Hf3TaCN3 (Pm-3m)

This crystal was built from Hf3ZrCN3 (Pm-3m; itself a constructed crystal) by replacing Zr by Ta.

Structure relaxed by r2SCAN in our DFT code. Relaxed separately: PBEsol (our DFT code), the machine-learned potential SevenNet-l3i5 and LDA (VASP).

Computing times, on virtual CPUs of a shared AMD EPYC server
Method | k-points | One run
r2SCAN (our DFT code) | 9×9×9 | 36 s on 1 CPU
r2SCAN (VASP) | 9×9×9 | not given
PBEsol (our DFT code) | 9×9×9 | 23 s on 1 CPU
LDA (VASP) | 9×9×9 | not given
r2SCAN+SOC (our DFT code) | 9×9×9 | 58 s on 1 CPU
OFR2 (VASP) | 9×9×9 | not given
HSE06 (our DFT code) | 7×7×7 | 37 s on 4 CPUs
SevenNet-l3i5 | n/a | under 1 s on 1 CPU
One run is the wall time to compute the 8-atom cell from scratch, at fixed geometry with those k-points, plus any analysis of its bands, orbitals and charges, which differs between methods.

The formation energy's elemental references include diamond-cubic C. The density of states is a broadened average over interpolated bands, and can be 20% or more from the value at the Fermi level itself.

Formation energy (eV/atom): r2SCAN gives −1.504, PBEsol gives −1.484, SevenNet-l3i5 gives −1.422, LDA gives −1.726
Volume per atom (Å³): r2SCAN gives 11.53, PBEsol gives 11.34, SevenNet-l3i5 gives 11.58, LDA gives 11.10
Bulk modulus (GPa): PBEsol gives 292, SevenNet-l3i5 gives 280
Density of states at E_F (states/eV per atom): r2SCAN gives 0.30, PBEsol gives 0.30, LDA gives 0.29
Highest phonon at Γ (cm⁻¹): PBEsol gives 602, SevenNet-l3i5 gives 586

It has no band gap in r2SCAN, and the states at the Fermi level are mainly Hf d and Ta d. It has none in HSE06 either.

At 0 K, PBEsol finds an imaginary vibration in a supercell of 216 atoms, which may only come from too few k-points.

The crystal is cubic (Pm-3m). Its primitive cell in JSON:
{"lattice_angstrom": [[4.5187, 0.0, 0.0], [0.0, 4.5187, 0.0], [0.0, 0.0, 4.5187]], "species": ["C", "N", "N", "N", "Ta", "Hf", "Hf", "Hf"], "fractional": [[0.5, 0.5, 0.5], [0.5, 0.0, 0.0], [0.0, 0.5, 0.0], [0.0, 0.0, 0.5], [0.0, 0.0, 0.0], [0.0, 0.5, 0.5], [0.5, 0.0, 0.5], [0.5, 0.5, 0.0]]}